Relaxed crystal structures

Ag2CdSnS4 (Pm), relaxed in r2SCAN+rVV10:
{"group": "Pm", "cell": {"a": 6.756, "b": 3.995, "c": 7.219, "beta": 90.7}, "sites": [["Ag", "1a", 0, 0, 0], ["Ag", "1a", 0.491, 0, 0.6425], ["Cd", "1b", 0.031, 0.5, 0.5037], ["Sn", "1b", 0.5033, 0.5, 0.1746], ["S", "1a", 0.1285, 0, 0.6801], ["S", "1a", 0.626, 0, -0.0035], ["S", "1b", 0.1512, 0.5, 0.17], ["S", "1b", 0.6471, 0.5, 0.4773]]}

CdSnSbAs (Cc), relaxed in r2SCAN+rVV10:
{"group": "Cc", "cell": {"a": 8.949, "b": 8.951, "c": 7.598, "beta": 125.32}, "sites": [["Cd", "4a", 0, 0.1382, 0], ["Sn", "4a", 0.0237, 0.3849, 0.5001], ["Sb", "4a", 0.1389, 0.1237, 0.7504], ["As", "4a", 0.1379, 0.3771, 0.2497]]}

PtAu2Sn4 (C2/m), relaxed in r2SCAN+rVV10:
{"group": "C2/m", "cell": {"a": 12.844, "b": 4.198, "c": 6.836, "beta": 120.31}, "sites": [["Pt", "2a", 0, 0, 0], ["Au", "4i", 0.2618, 0, 0.2796], ["Sn", "4i", 0.1029, 0, 0.4571], ["Sn", "4i", 0.3764, 0, 0.0333]]}

PtAu2Sn4 (R-3m), relaxed in r2SCAN+rVV10:
{"group": "R-3m", "cell": {"a": 4.434, "c": 27.997}, "sites": [["Pt", "3a", 0, 0, 0], ["Au", "6c", 0, 0, 0.0981], ["Sn", "6c", 0, 0, 0.2003], ["Sn", "6c", 0, 0, 0.3733]]}

Cu2CdSnS4 (I-4), relaxed in r2SCAN+rVV10:
{"group": "I-4", "cell": {"a": 5.492, "c": 11.092}, "sites": [["Cu", "2a", 0, 0, 0], ["Cu", "2c", 0, 0.5, 0.25], ["Cd", "2d", 0, 0.5, 0.75], ["Sn", "2b", 0, 0, 0.5], ["S", "8g", 0.2202, 0.2581, 0.1223]]}

Li2PtSn2 (I41/amd), relaxed in r2SCAN+rVV10:
{"group": "I4_1/amd", "origin": 2, "cell": {"a": 4.512, "c": 19.044}, "sites": [["Li", "8e", 0, 0.25, 0.0448], ["Pt", "4a", 0, 0.75, 0.125], ["Sn", "8e", 0, 0.25, 0.1962]]}

CdSnSbAs (I212121), relaxed in r2SCAN+rVV10:
{"group": "I2_12_12_1", "cell": {"a": 6.36, "b": 6.28, "c": 12.452}, "sites": [["Cd", "4c", 0, 0.25, 0.3619], ["Sn", "4c", 0, 0.25, 0.8691], ["As", "4a", 0.2591, 0, 0.25], ["Sb", "4b", 0.25, 0.5081, 0]]}
